Relaxed structures from a DFT study of Cl substituting for Si at the (131) twin boundary in C54 TiSi2

They can include metastable forms and reference structures, such as a clean host or a free molecule. Learned potentials proposed many of the starting structures, and made any amorphous part.

A periodic cell (ClSi95Ti48), relaxed in r2SCAN with the first 24 atoms held:
144
Lattice="6.2638 7.4844 0 -3.5063 7.4844 0 0 0 27.4326" pbc="T T T"
Ti 1.402 2.964 0.413
Si 0.336 5.353 0.404
Si -0.906 8.06 0.448
Si 3.979 8.061 0.448
Ti 2.78 10.448 0.413
Si 1.715 12.837 0.404
Si 0.205 0.773 0.925
Si 1.583 8.257 0.925
Ti -2.142 5.871 0.962
Ti 2.743 5.87 0.962
Si -1.057 3.393 1.124
Si 0.322 10.877 1.124
Si 1.327 4.375 25.55
Ti 0.109 6.912 25.626
Ti 4.994 6.912 25.626
Si 2.706 11.86 25.55
Si -0.995 9.371 25.68
Si 3.89 9.371 25.68
Si -2.344 6.435 25.895
Si 2.541 6.435 25.895
Si 0.037 1.687 26.008
Si 1.417 9.171 26.008
Ti -1.098 4.062 26.09
Ti 0.281 11.545 26.09
Ti 0.245 6.975 2.623
Ti 5.131 6.975 2.624
Si 1.447 4.502 2.73
Si -0.928 9.433 2.662
Si 3.958 9.433 2.664
Si 2.827 11.988 2.731
Ti 0.143 2.377 3.233
Si -1.002 4.833 3.228
Si 3.882 4.833 3.224
Ti 1.522 9.862 3.231
Si -2.201 7.371 3.29
Si 2.683 7.37 3.291
Ti 2.597 3.52 4.984
Si 1.418 5.991 4.955
Si 0.263 8.524 5.003
Si 5.148 8.525 5.01
Ti 3.975 11.007 4.989
Si 2.798 13.483 4.954
Ti -1.024 6.387 5.532
Ti 3.858 6.384 5.533
Si -2.187 8.86 5.497
Si 2.7 8.861 5.497
Si 0.154 3.904 5.565
Si 1.536 11.392 5.558
Si -1.122 2.51 7.206
Ti 1.431 7.504 7.244
Si 0.257 10.003 7.201
Si 2.579 5.044 7.287
Si -2.294 5.051 7.291
Ti -3.456 7.525 7.259
Ti 1.32 2.902 7.834
Si 0.144 5.39 7.8
Si -1.004 7.93 7.833
Ti 2.694 10.399 7.833
Si 1.497 12.872 7.76
Si 3.867 7.916 7.855
Si 1.401 8.969 9.449
Ti -1.102 4.038 9.524
Si 2.609 6.505 9.515
Si -2.252 6.616 9.519
Si 0.024 1.567 9.565
Ti 0.289 11.502 9.571
Si 2.792 12.086 9.95
Si 3.835 9.374 10.021
Si 1.34 4.418 10.128
Ti 5.035 6.904 10.138
Si -1.048 9.351 10.056
Ti 0.167 6.893 10.159
Cl 1.355 10.585 11.73
Si 0.03 3.106 11.848
Ti -2.303 8.062 11.903
Ti 2.589 8.124 11.928
Si -1.143 5.585 11.963
Si 3.705 5.756 12.022
Si 5.045 8.555 12.169
Si 1.318 5.787 12.303
Ti 3.761 10.909 12.349
Si 2.708 13.314 12.264
Ti 2.509 3.439 12.367
Si 0.092 8.212 12.367
Si 1.061 2.137 14.125
Ti -0.021 4.513 14.131
Ti 1.355 11.996 14.082
Si -1.238 6.88 14.2
Si 3.663 6.939 14.199
Si 2.465 9.561 14.276
Si 2.549 14.199 14.632
Si 1.171 6.681 14.683
Ti 0.026 9.076 14.715
Ti 4.934 9.104 14.681
Si 2.449 4.06 14.842
Si 3.816 11.574 14.825
Ti -2.37 7.987 16.349
Si -1.188 5.511 16.414
Si 3.699 5.525 16.374
Ti 2.514 7.975 16.371
Si -0.062 2.976 16.458
Si 1.314 10.462 16.474
Ti 1.249 5.098 16.959
Si 0.07 7.594 17.024
Si 4.967 7.594 17.018
Si -1.125 10.129 16.961
Si 3.763 10.136 16.951
Ti 2.624 12.59 16.951
Si -0.032 1.493 18.689
Ti -1.212 3.962 18.71
Si -2.388 6.446 18.735
Si 2.497 6.445 18.737
Si 1.343 8.975 18.689
Ti 0.167 11.45 18.709
Si 0.061 6.105 19.236
Si 4.945 6.111 19.225
Si 1.232 3.579 19.298
Ti -1.096 8.582 19.263
Ti 3.789 8.584 19.26
Si 2.61 11.066 19.294
Si 2.508 4.985 20.937
Si 3.887 12.47 20.933
Ti 1.329 7.455 20.987
Ti 6.214 7.455 20.983
Si 0.166 9.93 21.019
Si 5.051 9.93 21.017
Si 1.235 2.1 21.521
Si 2.613 9.585 21.52
Ti 0.067 4.587 21.554
Si -1.111 7.064 21.59
Si 3.774 7.065 21.586
Ti 1.447 12.071 21.551
Ti 2.505 3.457 23.246
Si 5.044 8.459 23.25
Ti 3.883 10.94 23.247
Si 1.354 5.944 23.28
Si 0.159 8.46 23.252
Si 2.731 13.429 23.279
Si 0.059 3.07 23.839
Si -1.079 5.586 23.775
Si 3.806 5.586 23.775
Si 1.437 10.555 23.839
Ti -2.278 8.083 23.87
Ti 2.607 8.083 23.869

A slab (ClSi95Ti48), relaxed in r2SCAN with the first 24 atoms held:
144
Lattice="6.2638 7.4844 0 -3.5063 7.4844 0 0 0 38.73" pbc="T T F"
Si 1.315 4.378 17.936
Si 2.694 11.862 17.936
Ti 0.093 6.913 18.009
Ti 4.978 6.913 18.009
Si -1.007 9.375 18.069
Si 3.877 9.375 18.069
Si -2.359 6.437 18.291
Si 2.526 6.437 18.291
Si 0.026 1.689 18.4
Si 1.405 9.173 18.4
Ti -1.11 4.064 18.481
Ti 0.269 11.548 18.481
Ti 1.395 2.971 20.236
Si 0.334 5.364 20.227
Ti 2.774 10.455 20.236
Si 1.713 12.848 20.227
Si -0.907 8.068 20.274
Si 3.978 8.069 20.274
Si 0.205 0.783 20.758
Ti -2.143 5.876 20.789
Ti 2.742 5.876 20.789
Si 1.584 8.267 20.758
Si -1.062 3.403 20.951
Si 0.317 10.887 20.951
Si 1.093 1.936 6.495
Ti -0.033 4.476 6.539
Si -1.267 6.989 6.534
Si 3.618 6.989 6.534
Si 2.472 9.42 6.495
Ti 1.345 11.96 6.539
Si 1.173 6.691 7.026
Si 2.552 14.176 7.026
Si 2.395 4.011 7.105
Ti 0.053 9.141 7.096
Ti 4.938 9.141 7.096
Si 3.774 11.496 7.105
Si -1.223 5.549 8.695
Si 3.662 5.549 8.695
Si -0.026 2.968 8.813
Ti -2.409 7.976 8.791
Ti 2.476 7.976 8.791
Si 1.352 10.452 8.813
Ti 1.216 5.13 9.306
Si -1.108 10.135 9.293
Si 3.777 10.135 9.293
Ti 2.594 12.614 9.306
Si 0.038 7.598 9.37
Si 4.923 7.598 9.37
Si -0.063 1.495 11.052
Ti -1.227 3.973 11.074
Si -2.403 6.454 11.096
Si 2.482 6.454 11.096
Si 1.316 8.979 11.052
Ti 0.152 11.458 11.074
Si 0.042 6.115 11.611
Si 4.927 6.115 11.611
Ti -1.122 8.591 11.649
Ti 3.763 8.591 11.649
Si 1.215 3.589 11.654
Si 2.594 11.073 11.654
Si 2.49 4.988 13.309
Si 3.869 12.472 13.309
Ti 1.314 7.462 13.361
Ti 6.199 7.462 13.361
Si 0.15 9.936 13.395
Si 5.035 9.935 13.394
Si 1.216 2.11 13.899
Ti 0.051 4.591 13.931
Si 2.595 9.594 13.899
Ti 1.429 12.076 13.931
Si -1.127 7.067 13.966
Si 3.758 7.067 13.966
Ti 2.49 3.461 15.626
Si 0.143 8.467 15.631
Si 5.028 8.467 15.631
Ti 3.869 10.945 15.626
Si 1.339 5.949 15.657
Si 2.718 13.433 15.658
Si 0.044 3.075 16.224
Si -1.095 5.59 16.16
Si 3.79 5.591 16.16
Si 1.423 10.56 16.224
Ti -2.293 8.087 16.256
Ti 2.592 8.088 16.256
Ti 0.246 6.983 22.455
Ti 5.132 6.983 22.455
Si -0.931 9.442 22.498
Si 3.954 9.443 22.498
Si 1.446 4.511 22.564
Si 2.826 11.994 22.564
Ti 0.142 2.383 23.061
Si -1.002 4.841 23.066
Si 3.884 4.841 23.063
Si -2.202 7.376 23.123
Si 2.683 7.375 23.122
Ti 1.52 9.867 23.061
Ti 2.592 3.523 24.82
Si 1.419 5.994 24.793
Si 0.266 8.529 24.842
Si 5.153 8.528 24.84
Ti 3.972 11.01 24.826
Si 2.799 13.48 24.795
Si -2.181 8.865 25.342
Si 2.708 8.862 25.34
Si 0.153 3.911 25.415
Ti -1.023 6.394 25.38
Ti 3.862 6.392 25.37
Si 1.528 11.393 25.409
Si -1.115 2.513 27.071
Si -2.287 5.046 27.133
Si 2.593 5.043 27.116
Ti -3.45 7.527 27.088
Ti 1.43 7.527 27.091
Si 0.258 9.992 27.062
Si 0.159 5.392 27.645
Si 1.525 12.879 27.63
Ti 1.335 2.895 27.672
Si -1.008 7.914 27.709
Si 3.87 7.905 27.683
Ti 2.698 10.384 27.659
Si 0.071 1.559 29.429
Ti -1.122 4.054 29.387
Si -2.289 6.531 29.369
Si 2.588 6.528 29.379
Ti 0.252 11.533 29.384
Si 1.418 9.052 29.455
Ti 5.027 6.912 29.944
Si 3.895 9.395 29.94
Ti 0.141 6.909 30.005
Si -0.985 9.374 29.999
Si 2.699 11.967 30.032
Si 1.325 4.493 30.051
Si -0.002 3.003 31.532
Si 1.436 10.478 31.518
Si -1.18 5.544 31.647
Ti 2.587 8.082 31.642
Si 3.748 5.594 31.676
Ti -2.292 8.097 31.78
Ti 2.474 3.403 32.229
Si 1.345 5.87 32.201
Si 4.993 8.387 32.218
Ti 3.871 10.909 32.201
Si 2.632 13.399 32.194
Cl -1.26 9.065 33.782

A slab (ClSi95Ti48), relaxed in r2SCAN with the first 24 atoms held:
144
Lattice="6.2638 7.4844 0 -3.5063 7.4844 0 0 0 38.73" pbc="T T F"
Si 1.315 4.378 17.936
Si 2.694 11.862 17.936
Ti 0.093 6.913 18.009
Ti 4.978 6.913 18.009
Si -1.007 9.375 18.069
Si 3.877 9.375 18.069
Si -2.359 6.437 18.291
Si 2.526 6.437 18.291
Si 0.026 1.689 18.4
Si 1.405 9.173 18.4
Ti -1.11 4.064 18.481
Ti 0.269 11.548 18.481
Ti 1.395 2.971 20.236
Si 0.334 5.364 20.227
Ti 2.774 10.455 20.236
Si 1.713 12.848 20.227
Si -0.907 8.068 20.274
Si 3.978 8.069 20.274
Si 0.205 0.783 20.758
Ti -2.143 5.876 20.789
Ti 2.742 5.876 20.789
Si 1.584 8.267 20.758
Si -1.062 3.403 20.951
Si 0.317 10.887 20.951
Si 1.091 1.935 6.494
Ti -0.036 4.475 6.537
Si -1.269 6.989 6.532
Si 3.616 6.989 6.532
Si 2.47 9.419 6.494
Ti 1.343 11.96 6.537
Si 1.171 6.691 7.025
Si 2.55 14.175 7.025
Si 2.393 4.011 7.104
Ti 0.052 9.141 7.095
Ti 4.937 9.141 7.095
Si 3.771 11.495 7.104
Si -1.225 5.548 8.694
Si 3.66 5.548 8.694
Si -0.028 2.968 8.812
Ti -2.411 7.975 8.79
Ti 2.474 7.975 8.79
Si 1.35 10.452 8.812
Ti 1.214 5.13 9.305
Si -1.109 10.134 9.292
Si 3.776 10.134 9.292
Ti 2.593 12.614 9.305
Si 0.036 7.597 9.369
Si 4.921 7.597 9.369
Si -0.064 1.495 11.051
Ti -1.229 3.973 11.073
Si -2.405 6.454 11.095
Si 2.48 6.454 11.095
Si 1.315 8.979 11.051
Ti 0.15 11.457 11.073
Si 0.041 6.115 11.61
Si 4.926 6.115 11.61
Ti -1.123 8.591 11.649
Ti 3.762 8.591 11.649
Si 1.214 3.588 11.653
Si 2.592 11.072 11.653
Si 2.489 4.987 13.308
Si 3.868 12.472 13.308
Ti 1.313 7.462 13.361
Ti 6.198 7.462 13.361
Si 0.149 9.935 13.394
Si 5.034 9.935 13.394
Si 1.215 2.11 13.899
Ti 0.05 4.591 13.93
Si 2.594 9.594 13.899
Ti 1.428 12.075 13.93
Si -1.129 7.067 13.966
Si 3.757 7.067 13.966
Ti 2.49 3.461 15.626
Si 0.142 8.467 15.631
Si 5.027 8.467 15.631
Ti 3.868 10.945 15.626
Si 1.338 5.949 15.657
Si 2.717 13.433 15.657
Si 0.044 3.076 16.224
Si -1.095 5.59 16.159
Si 3.789 5.59 16.16
Si 1.422 10.56 16.224
Ti -2.294 8.087 16.256
Ti 2.591 8.087 16.256
Ti 0.245 6.983 22.453
Ti 5.132 6.983 22.456
Si -0.931 9.442 22.497
Si 3.956 9.442 22.499
Si 1.447 4.51 22.563
Si 2.826 11.995 22.564
Ti 0.141 2.383 23.065
Si -1.002 4.84 23.064
Si 3.884 4.84 23.061
Si -2.203 7.377 23.126
Si 2.683 7.377 23.123
Ti 1.52 9.866 23.058
Ti 2.594 3.524 24.819
Si 1.418 5.994 24.793
Si 0.264 8.527 24.84
Ti 3.972 11.01 24.823
Si 2.798 13.479 24.796
Si 5.151 8.532 24.851
Si -2.178 8.861 25.344
Si 2.702 8.863 25.339
Si 0.153 3.908 25.416
Ti -1.021 6.386 25.374
Ti 3.86 6.388 25.366
Si 1.529 11.392 25.407
Si -1.123 2.517 27.073
Si -2.294 5.047 27.127
Si 2.584 5.046 27.122
Ti -3.456 7.528 27.09
Ti 1.422 7.525 27.091
Si 0.256 9.994 27.063
Si 0.143 5.388 27.646
Si 1.527 12.878 27.633
Ti 1.329 2.899 27.678
Si -1.016 7.919 27.706
Si 3.862 7.923 27.693
Ti 2.694 10.392 27.669
Ti -1.105 4.058 29.445
Si -2.292 6.505 29.366
Si 2.588 6.507 29.357
Si 1.438 9.047 29.424
Ti 0.236 11.552 29.394
Si 0.041 1.596 29.459
Ti 5.03 6.926 29.898
Si -0.983 9.357 29.926
Si 3.846 9.383 29.939
Si 1.321 4.432 30.04
Ti 0.163 6.897 29.985
Si 2.693 11.959 30.019
Si -1.263 5.561 31.709
Si 3.772 5.609 31.67
Ti -2.311 8.034 31.654
Ti 2.527 8.036 31.688
Si 0.053 2.935 31.768
Ti 2.677 3.282 32.094
Ti 3.764 10.867 32.129
Si 4.988 8.322 32.2
Si 2.589 13.392 32.195
Si 1.436 5.662 32.269
Si -0.024 7.428 32.633
Cl 1.657 9.997 33.107

A slab (ClSi95Ti48), relaxed in r2SCAN with the first 24 atoms held:
144
Lattice="6.2638 7.4844 0 -3.5063 7.4844 0 0 0 38.73" pbc="T T F"
Si 1.315 4.378 17.936
Si 2.694 11.862 17.936
Ti 0.093 6.913 18.009
Ti 4.978 6.913 18.009
Si -1.007 9.375 18.069
Si 3.877 9.375 18.069
Si -2.359 6.437 18.291
Si 2.526 6.437 18.291
Si 0.026 1.689 18.4
Si 1.405 9.173 18.4
Ti -1.11 4.064 18.481
Ti 0.269 11.548 18.481
Ti 1.395 2.971 20.236
Si 0.334 5.364 20.227
Ti 2.774 10.455 20.236
Si 1.713 12.848 20.227
Si -0.907 8.068 20.274
Si 3.978 8.069 20.274
Si 0.205 0.783 20.758
Ti -2.143 5.876 20.789
Ti 2.742 5.876 20.789
Si 1.584 8.267 20.758
Si -1.062 3.403 20.951
Si 0.317 10.887 20.951
Si 1.13 1.948 6.52
Ti -0.045 4.443 6.549
Si -1.322 6.993 6.545
Si 2.503 9.553 6.512
Ti 1.375 11.927 6.561
Si 2.404 4.076 6.999
Si 2.539 14.151 7.034
Ti 0.089 9.09 7.081
Ti 4.952 9.138 7.088
Si 3.791 11.547 7.125
Si 1.027 6.588 7.171
Si -1.203 5.539 8.745
Si 3.658 5.545 8.655
Ti 2.46 7.998 8.739
Si -0.027 2.958 8.817
Ti -2.406 7.966 8.804
Si 1.349 10.455 8.806
Ti 1.229 5.099 9.348
Si 4.902 7.581 9.306
Si -1.102 10.119 9.284
Si 3.775 10.138 9.297
Ti 2.594 12.601 9.325
Si 0.045 7.598 9.405
Si -0.065 1.482 11.039
Ti 0.151 11.48 11.046
Ti -1.223 3.97 11.084
Si -2.407 6.447 11.113
Si 2.488 6.469 11.088
Si 1.317 8.998 11.063
Si 0.044 6.112 11.619
Si 4.929 6.129 11.599
Ti -1.122 8.585 11.645
Ti 3.761 8.597 11.639
Si 1.222 3.576 11.663
Si 2.59 11.08 11.657
Si 2.492 4.987 13.302
Si 3.869 12.471 13.315
Ti 1.316 7.465 13.362
Ti 6.199 7.459 13.36
Si 0.146 9.938 13.393
Si 5.034 9.933 13.395
Si 1.215 2.107 13.898
Ti 0.054 4.587 13.931
Si 2.593 9.599 13.896
Ti 1.429 12.074 13.936
Si -1.127 7.07 13.965
Si 3.759 7.067 13.963
Ti 2.491 3.462 15.625
Si 0.142 8.47 15.629
Si 5.028 8.466 15.631
Ti 3.87 10.945 15.626
Si 1.338 5.949 15.656
Si 2.718 13.433 15.658
Si 0.045 3.075 16.225
Si -1.096 5.589 16.161
Si 3.79 5.592 16.159
Si 1.423 10.56 16.224
Ti -2.292 8.087 16.257
Ti 2.592 8.087 16.253
Ti 0.247 6.984 22.455
Ti 5.132 6.984 22.456
Si -0.931 9.443 22.498
Si 3.955 9.443 22.5
Si 1.446 4.512 22.565
Si 2.825 11.997 22.566
Ti 0.142 2.383 23.062
Si -1.002 4.842 23.062
Si 3.883 4.841 23.061
Si -2.202 7.376 23.125
Si 2.683 7.376 23.123
Ti 1.521 9.868 23.06
Ti 2.592 3.524 24.822
Si 1.42 5.993 24.793
Si 0.264 8.531 24.841
Si 5.15 8.53 24.842
Ti 3.973 11.008 24.822
Si 2.8 13.478 24.794
Si -2.18 8.863 25.343
Si 2.705 8.864 25.34
Si 0.152 3.909 25.413
Ti -1.022 6.394 25.38
Ti 3.863 6.393 25.376
Si 1.531 11.392 25.409
Si -1.117 2.519 27.07
Si -2.288 5.041 27.126
Si 2.594 5.044 27.123
Ti -3.457 7.524 27.089
Ti 1.426 7.526 27.083
Si 0.261 10.003 27.071
Si 0.152 5.39 27.649
Si 1.531 12.865 27.633
Ti 1.327 2.905 27.663
Si -1.015 7.916 27.694
Si 3.865 7.921 27.692
Ti 2.706 10.39 27.662
Ti -1.108 4.055 29.427
Si -2.289 6.524 29.383
Si 2.583 6.526 29.371
Ti 0.265 11.554 29.429
Si 0.065 1.583 29.454
Si 1.44 9.079 29.454
Ti 0.146 6.91 29.947
Ti 5.026 6.894 29.892
Si -0.981 9.391 29.929
Si 3.903 9.379 29.935
Si 2.714 11.951 30.044
Si 1.326 4.473 30.052
Si 0.059 2.93 31.631
Ti -2.279 8.077 31.65
Si 1.439 10.447 31.631
Si -1.152 5.616 31.704
Si 3.731 5.647 31.73
Ti 2.598 8.074 31.653
Ti 2.511 3.415 32.215
Si 1.281 5.927 32.208
Si 5.022 8.267 32.217
Si 0.139 8.372 32.242
Si 2.617 13.446 32.158
Ti 3.9 10.912 32.372
Cl 3.939 10.96 34.601
